Relaxed structures: La6Sb3Se2S

A uniaxial stress strained La6Sb3Se2S along [010]. Positive strain is tensile. Indices refer to the conventional cell of the ordered crystal (C2/m). On the tetragonal axes of the simpler crystal in which S and Se aren't told apart, [010] is of the type <110>. The atoms and the rest of the lattice relaxed, so that the only stress is the imposed one.

La6Sb3Se2S (C2/m), relaxed in r2SCAN+SOC (our DFT code):
{"group": "C2/m", "cell": {"a": 14.129, "b": 6.328, "c": 8.936, "beta": 108.35}, "sites": [["La", "2a", 0, 0, 0], ["La", "2c", 0, 0, 0.5], ["La", "4i", 0.163, 0.5, 0.3369], ["La", "4i", 0.1634, 0.5, 0.8263], ["S", "2d", 0, 0.5, 0.5], ["Sb", "2b", 0, 0.5, 0], ["Sb", "4i", 0.1666, 0, 0.3335], ["Se", "4i", 0.168, 0, 0.8336]]}

La6Sb3Se2S (C2/m), relaxed in TM (VASP):
{"group": "C2/m", "cell": {"a": 13.999, "b": 6.266, "c": 8.851, "beta": 108.38}, "sites": [["La", "2a", 0, 0, 0], ["La", "2c", 0, 0, 0.5], ["La", "4i", 0.163, 0.5, 0.3369], ["La", "4i", 0.1633, 0.5, 0.8263], ["S", "2d", 0, 0.5, 0.5], ["Sb", "2b", 0, 0.5, 0], ["Sb", "4i", 0.1666, 0, 0.3334], ["Se", "4i", 0.1684, 0, 0.834]]}

La6Sb3Se2S (C2/m), relaxed in optB88-vdW (SIESTA):
{"group": "C2/m", "cell": {"a": 14.133, "b": 6.33, "c": 8.942, "beta": 108.36}, "sites": [["La", "2a", 0, 0, 0], ["La", "2c", 0, 0, 0.5], ["La", "4i", 0.1627, 0.5, 0.3372], ["La", "4i", 0.1629, 0.5, 0.8253], ["S", "2d", 0, 0.5, 0.5], ["Sb", "2b", 0, 0.5, 0], ["Sb", "4i", 0.1666, 0, 0.3334], ["Se", "4i", 0.1683, 0, 0.8341]]}

La6Sb3Se2S (C2/m), -3% uniaxial strain along [010], relaxed in r2SCAN (our DFT code):
{"group": "C2/m", "cell": {"a": 14.172, "b": 6.139, "c": 8.967, "beta": 108.35}, "sites": [["La", "2a", 0, 0, 0], ["La", "2c", 0, 0, 0.5], ["La", "4i", 0.1628, 0.5, 0.3372], ["La", "4i", 0.1633, 0.5, 0.8261], ["S", "2d", 0, 0.5, 0.5], ["Sb", "2b", 0, 0.5, 0], ["Sb", "4i", 0.1667, 0, 0.3334], ["Se", "4i", 0.168, 0, 0.8337]]}

La6Sb3Se2S (C2/m), -3% uniaxial strain along [010], relaxed in PBEsol (our DFT code):
{"group": "C2/m", "cell": {"a": 13.957, "b": 6.045, "c": 8.827, "beta": 108.39}, "sites": [["La", "2a", 0, 0, 0], ["La", "2c", 0, 0, 0.5], ["La", "4i", 0.1626, 0.5, 0.3374], ["La", "4i", 0.1633, 0.5, 0.8261], ["S", "2d", 0, 0.5, 0.5], ["Sb", "2b", 0, 0.5, 0], ["Sb", "4i", 0.1668, 0, 0.3333], ["Se", "4i", 0.1684, 0, 0.8338]]}

La6Sb3Se2S (C2/m), -3% uniaxial strain along [010], relaxed in HSE06 (our DFT code):
{"group": "C2/m", "cell": {"a": 14.107, "b": 6.11, "c": 8.925, "beta": 108.37}, "sites": [["La", "2a", 0, 0, 0], ["La", "2c", 0, 0, 0.5], ["La", "4i", 0.1627, 0.5, 0.3373], ["La", "4i", 0.163, 0.5, 0.8255], ["S", "2d", 0, 0.5, 0.5], ["Sb", "2b", 0, 0.5, 0], ["Sb", "4i", 0.1668, 0, 0.3333], ["Se", "4i", 0.1681, 0, 0.8339]]}

La6Sb3Se2S (C2/m), -1.5% uniaxial strain along [010], relaxed in r2SCAN (our DFT code):
{"group": "C2/m", "cell": {"a": 14.151, "b": 6.234, "c": 8.952, "beta": 108.34}, "sites": [["La", "2a", 0, 0, 0], ["La", "2c", 0, 0, 0.5], ["La", "4i", 0.1629, 0.5, 0.337], ["La", "4i", 0.1633, 0.5, 0.8262], ["S", "2d", 0, 0.5, 0.5], ["Sb", "2b", 0, 0.5, 0], ["Sb", "4i", 0.1667, 0, 0.3335], ["Se", "4i", 0.168, 0, 0.8336]]}

La6Sb3Se2S (C2/m), -1.5% uniaxial strain along [010], relaxed in PBEsol (our DFT code):
{"group": "C2/m", "cell": {"a": 13.939, "b": 6.138, "c": 8.815, "beta": 108.39}, "sites": [["La", "2a", 0, 0, 0], ["La", "2c", 0, 0, 0.5], ["La", "4i", 0.1627, 0.5, 0.3372], ["La", "4i", 0.1633, 0.5, 0.8262], ["S", "2d", 0, 0.5, 0.5], ["Sb", "2b", 0, 0.5, 0], ["Sb", "4i", 0.1667, 0, 0.3334], ["Se", "4i", 0.1683, 0, 0.8338]]}

La6Sb3Se2S (C2/m), -1.5% uniaxial strain along [010], relaxed in HSE06 (our DFT code):
{"group": "C2/m", "cell": {"a": 14.088, "b": 6.205, "c": 8.911, "beta": 108.36}, "sites": [["La", "2a", 0, 0, 0], ["La", "2c", 0, 0, 0.5], ["La", "4i", 0.1628, 0.5, 0.3371], ["La", "4i", 0.1631, 0.5, 0.8258], ["S", "2d", 0, 0.5, 0.5], ["Sb", "2b", 0, 0.5, 0], ["Sb", "4i", 0.1667, 0, 0.3334], ["Se", "4i", 0.1681, 0, 0.8338]]}

La6Sb3Se2S (C2/m), +1.5% uniaxial strain along [010], relaxed in r2SCAN (our DFT code):
{"group": "C2/m", "cell": {"a": 14.111, "b": 6.424, "c": 8.923, "beta": 108.34}, "sites": [["La", "2a", 0, 0, 0], ["La", "2c", 0, 0, 0.5], ["La", "4i", 0.1631, 0.5, 0.3368], ["La", "4i", 0.1634, 0.5, 0.8264], ["S", "2d", 0, 0.5, 0.5], ["Sb", "2b", 0, 0.5, 0], ["Sb", "4i", 0.1666, 0, 0.3336], ["Se", "4i", 0.1679, 0, 0.8336]]}

La6Sb3Se2S (C2/m), +1.5% uniaxial strain along [010], relaxed in PBEsol (our DFT code):
{"group": "C2/m", "cell": {"a": 13.906, "b": 6.325, "c": 8.791, "beta": 108.38}, "sites": [["La", "2a", 0, 0, 0], ["La", "2c", 0, 0, 0.5], ["La", "4i", 0.1629, 0.5, 0.337], ["La", "4i", 0.1634, 0.5, 0.8263], ["S", "2d", 0, 0.5, 0.5], ["Sb", "2b", 0, 0.5, 0], ["Sb", "4i", 0.1666, 0, 0.3335], ["Se", "4i", 0.1682, 0, 0.8337]]}

La6Sb3Se2S (C2/m), +1.5% uniaxial strain along [010], relaxed in HSE06 (our DFT code):
{"group": "C2/m", "cell": {"a": 14.051, "b": 6.394, "c": 8.883, "beta": 108.35}, "sites": [["La", "2a", 0, 0, 0], ["La", "2c", 0, 0, 0.5], ["La", "4i", 0.163, 0.5, 0.3369], ["La", "4i", 0.1632, 0.5, 0.826], ["S", "2d", 0, 0.5, 0.5], ["Sb", "2b", 0, 0.5, 0], ["Sb", "4i", 0.1666, 0, 0.3335], ["Se", "4i", 0.168, 0, 0.8337]]}

La6Sb3Se2S (C2/m), +3% uniaxial strain along [010], relaxed in r2SCAN (our DFT code):
{"group": "C2/m", "cell": {"a": 14.092, "b": 6.519, "c": 8.909, "beta": 108.34}, "sites": [["La", "2a", 0, 0, 0], ["La", "2c", 0, 0, 0.5], ["La", "4i", 0.1631, 0.5, 0.3368], ["La", "4i", 0.1634, 0.5, 0.8265], ["S", "2d", 0, 0.5, 0.5], ["Sb", "2b", 0, 0.5, 0], ["Sb", "4i", 0.1666, 0, 0.3336], ["Se", "4i", 0.168, 0, 0.8336]]}

La6Sb3Se2S (C2/m), +3% uniaxial strain along [010], relaxed in PBEsol (our DFT code):
{"group": "C2/m", "cell": {"a": 13.89, "b": 6.418, "c": 8.779, "beta": 108.38}, "sites": [["La", "2a", 0, 0, 0], ["La", "2c", 0, 0, 0.5], ["La", "4i", 0.163, 0.5, 0.3369], ["La", "4i", 0.1634, 0.5, 0.8264], ["S", "2d", 0, 0.5, 0.5], ["Sb", "2b", 0, 0.5, 0], ["Sb", "4i", 0.1666, 0, 0.3335], ["Se", "4i", 0.1682, 0, 0.8337]]}

La6Sb3Se2S (C2/m), +3% uniaxial strain along [010], relaxed in r2SCAN+SOC (our DFT code):
{"group": "C2/m", "cell": {"a": 14.089, "b": 6.517, "c": 8.909, "beta": 108.35}, "sites": [["La", "2a", 0, 0, 0], ["La", "2c", 0, 0, 0.5], ["La", "4i", 0.1631, 0.5, 0.3368], ["La", "4i", 0.1634, 0.5, 0.8264], ["S", "2d", 0, 0.5, 0.5], ["Sb", "2b", 0, 0.5, 0], ["Sb", "4i", 0.1666, 0, 0.3336], ["Se", "4i", 0.168, 0, 0.8336]]}

La6Sb3Se2S (C2/m), +3% uniaxial strain along [010], relaxed in TM (VASP):
{"group": "C2/m", "cell": {"a": 13.969, "b": 6.454, "c": 8.829, "beta": 108.38}, "sites": [["La", "2a", 0, 0, 0], ["La", "2c", 0, 0, 0.5], ["La", "4i", 0.1631, 0.5, 0.3368], ["La", "4i", 0.1634, 0.5, 0.8264], ["S", "2d", 0, 0.5, 0.5], ["Sb", "2b", 0, 0.5, 0], ["Sb", "4i", 0.1666, 0, 0.3335], ["Se", "4i", 0.1683, 0, 0.8339]]}

La6Sb3Se2S (C2/m), +3% uniaxial strain along [010], relaxed in HSE06 (our DFT code):
{"group": "C2/m", "cell": {"a": 14.034, "b": 6.488, "c": 8.869, "beta": 108.35}, "sites": [["La", "2a", 0, 0, 0], ["La", "2c", 0, 0, 0.5], ["La", "4i", 0.163, 0.5, 0.3369], ["La", "4i", 0.1632, 0.5, 0.8261], ["S", "2d", 0, 0.5, 0.5], ["Sb", "2b", 0, 0.5, 0], ["Sb", "4i", 0.1666, 0, 0.3336], ["Se", "4i", 0.1681, 0, 0.8337]]}

La6Sb3Se2S (C2/m), +3% uniaxial strain along [010], relaxed in optB88-vdW (SIESTA):
{"group": "C2/m", "cell": {"a": 14.098, "b": 6.519, "c": 8.917, "beta": 108.35}, "sites": [["La", "2a", 0, 0, 0], ["La", "2c", 0, 0, 0.5], ["La", "4i", 0.1629, 0.5, 0.337], ["La", "4i", 0.1629, 0.5, 0.8255], ["S", "2d", 0, 0.5, 0.5], ["Sb", "2b", 0, 0.5, 0], ["Sb", "4i", 0.1666, 0, 0.3335], ["Se", "4i", 0.1683, 0, 0.834]]}

La6Sb3Se2S (C2/m), +3% uniaxial strain along [010], other dimensions held, relaxed in r2SCAN (our DFT code):
{"group": "C2/m", "cell": {"a": 14.131, "b": 6.519, "c": 8.937, "beta": 108.34}, "sites": [["La", "2a", 0, 0, 0], ["La", "2c", 0, 0, 0.5], ["La", "4i", 0.1631, 0.5, 0.3368], ["La", "4i", 0.1634, 0.5, 0.8264], ["S", "2d", 0, 0.5, 0.5], ["Sb", "2b", 0, 0.5, 0], ["Sb", "4i", 0.1666, 0, 0.3336], ["Se", "4i", 0.1679, 0, 0.8335]]}

La6Sb3Se2S (C2/m), +3% uniaxial strain along [010], other dimensions held, relaxed in PBEsol (our DFT code):
{"group": "C2/m", "cell": {"a": 13.923, "b": 6.418, "c": 8.803, "beta": 108.38}, "sites": [["La", "2a", 0, 0, 0], ["La", "2c", 0, 0, 0.5], ["La", "4i", 0.1629, 0.5, 0.3369], ["La", "4i", 0.1633, 0.5, 0.8263], ["S", "2d", 0, 0.5, 0.5], ["Sb", "2b", 0, 0.5, 0], ["Sb", "4i", 0.1666, 0, 0.3335], ["Se", "4i", 0.1682, 0, 0.8337]]}

La6Sb3Se2S (C2/m), +3% uniaxial strain along [010], other dimensions held, relaxed in HSE06 (our DFT code):
{"group": "C2/m", "cell": {"a": 14.069, "b": 6.488, "c": 8.898, "beta": 108.36}, "sites": [["La", "2a", 0, 0, 0], ["La", "2c", 0, 0, 0.5], ["La", "4i", 0.163, 0.5, 0.3369], ["La", "4i", 0.1632, 0.5, 0.826], ["S", "2d", 0, 0.5, 0.5], ["Sb", "2b", 0, 0.5, 0], ["Sb", "4i", 0.1666, 0, 0.3336], ["Se", "4i", 0.168, 0, 0.8337]]}
